Relaxed crystal structures

HfTi3O8 (C222), relaxed in r2SCAN:
{"group": "C222", "cell": {"a": 5.409, "b": 9.873, "c": 5.416}, "sites": [["Hf", "2a", 0, 0, 0], ["Ti", "2c", 0.5, 0, 0.5], ["Ti", "4k", 0.25, 0.25, 0.7447], ["O", "4g", 0, 0.2125, 0], ["O", "4h", 0, 0.7084, 0.5], ["O", "8l", 0.2571, 0.0491, 0.7405]]}

HfSn3O8 (Pmmm), relaxed in r2SCAN:
{"group": "Pmmm", "cell": {"a": 13.532, "b": 6.764, "c": 3.204}, "sites": [["Hf", "1a", 0, 0, 0], ["Hf", "1g", 0, 0.5, 0.5], ["Sn", "2k", 0.2508, 0.5, 0], ["Sn", "2j", 0.2518, 0, 0.5], ["Sn", "1b", 0.5, 0, 0], ["Sn", "1h", 0.5, 0.5, 0.5], ["O", "2n", 0, 0.1942, 0.5], ["O", "4z", 0.2509, 0.3057, 0.5], ["O", "2p", 0.5, 0.1942, 0.5], ["O", "2i", 0.1545, 0, 0], ["O", "2i", 0.3482, 0, 0], ["O", "2k", 0.0984, 0.5, 0], ["O", "2k", 0.4033, 0.5, 0]]}

HfSb2O7 (C2/c), relaxed in r2SCAN:
{"group": "C2/c", "cell": {"a": 17.729, "b": 4.82, "c": 5.538, "beta": 87.92}, "sites": [["Hf", "4c", 0.25, 0.25, 0], ["Sb", "8f", 0.404, 0.2424, 0.3056], ["O", "8f", 0.294, 0.9075, 0.8117], ["O", "8f", 0.3578, 0.4384, 0.007], ["O", "8f", 0.4277, 0.9251, 0.1062], ["O", "4e", 0, 0.922, 0.25]]}

HfSn3O8 (P2/c), relaxed in r2SCAN:
{"group": "P2/c", "cell": {"a": 9.56, "b": 5.74, "c": 5.238, "beta": 89.45}, "sites": [["Hf", "2e", 0, 0.1729, 0.25], ["Sn", "2f", 0.5, 0.1652, 0.25], ["Sn", "4g", 0.2525, 0.6658, 0.2549], ["O", "4g", 0.1383, 0.3923, 0.4275], ["O", "4g", 0.3665, 0.3921, 0.0817], ["O", "4g", 0.1141, 0.8906, 0.4186], ["O", "4g", 0.3855, 0.8934, 0.0802]]}

HfSn3O8 (Pmma), relaxed in r2SCAN:
{"group": "Pmma", "cell": {"a": 6.763, "b": 3.205, "c": 27.047}, "sites": [["Hf", "2e", 0.25, 0, 0.063], ["Hf", "2f", 0.75, 0.5, 0.0636], ["Sn", "2e", 0.75, 0, 0.1889], ["Sn", "2f", 0.25, 0.5, 0.1892], ["Sn", "2e", 0.25, 0, 0.3135], ["Sn", "2f", 0.75, 0.5, 0.3134], ["Sn", "2e", 0.75, 0, 0.4378], ["Sn", "2f", 0.25, 0.5, 0.4379], ["O", "4j", 0.4445, 0.5, 0.0631], ["O", "4j", 0.9444, 0.5, 0.1889], ["O", "4j", 0.4441, 0.5, 0.3135], ["O", "4j", 0.944, 0.5, 0.4378], ["O", "2e", 0.25, 0, 0.1404], ["O", "2e", 0.25, 0, 0.9857], ["O", "2e", 0.75, 0, 0.1129], ["O", "2e", 0.75, 0, 0.2651], ["O", "2e", 0.25, 0, 0.2375], ["O", "2e", 0.25, 0, 0.3896], ["O", "2e", 0.75, 0, 0.3616], ["O", "2e", 0.75, 0, 0.5139]]}

HfSn3O8 (Pmn21), relaxed in r2SCAN:
{"group": "Pmn2_1", "cell": {"a": 3.205, "b": 19.121, "c": 4.783}, "sites": [["Hf", "2a", 0, 0.0639, 0], ["Sn", "2a", 0, 0.3141, 0.0023], ["Sn", "2a", 0, 0.562, 0.0025], ["Sn", "2a", 0, 0.8099, 0.0022], ["O", "2a", 0, 0.1414, 0.3067], ["O", "2a", 0, 0.9847, 0.6969], ["O", "2a", 0, 0.3895, 0.3101], ["O", "2a", 0, 0.2386, 0.6957], ["O", "2a", 0, 0.6374, 0.3102], ["O", "2a", 0, 0.4865, 0.6949], ["O", "2a", 0, 0.8871, 0.3014], ["O", "2a", 0, 0.7346, 0.6944]]}
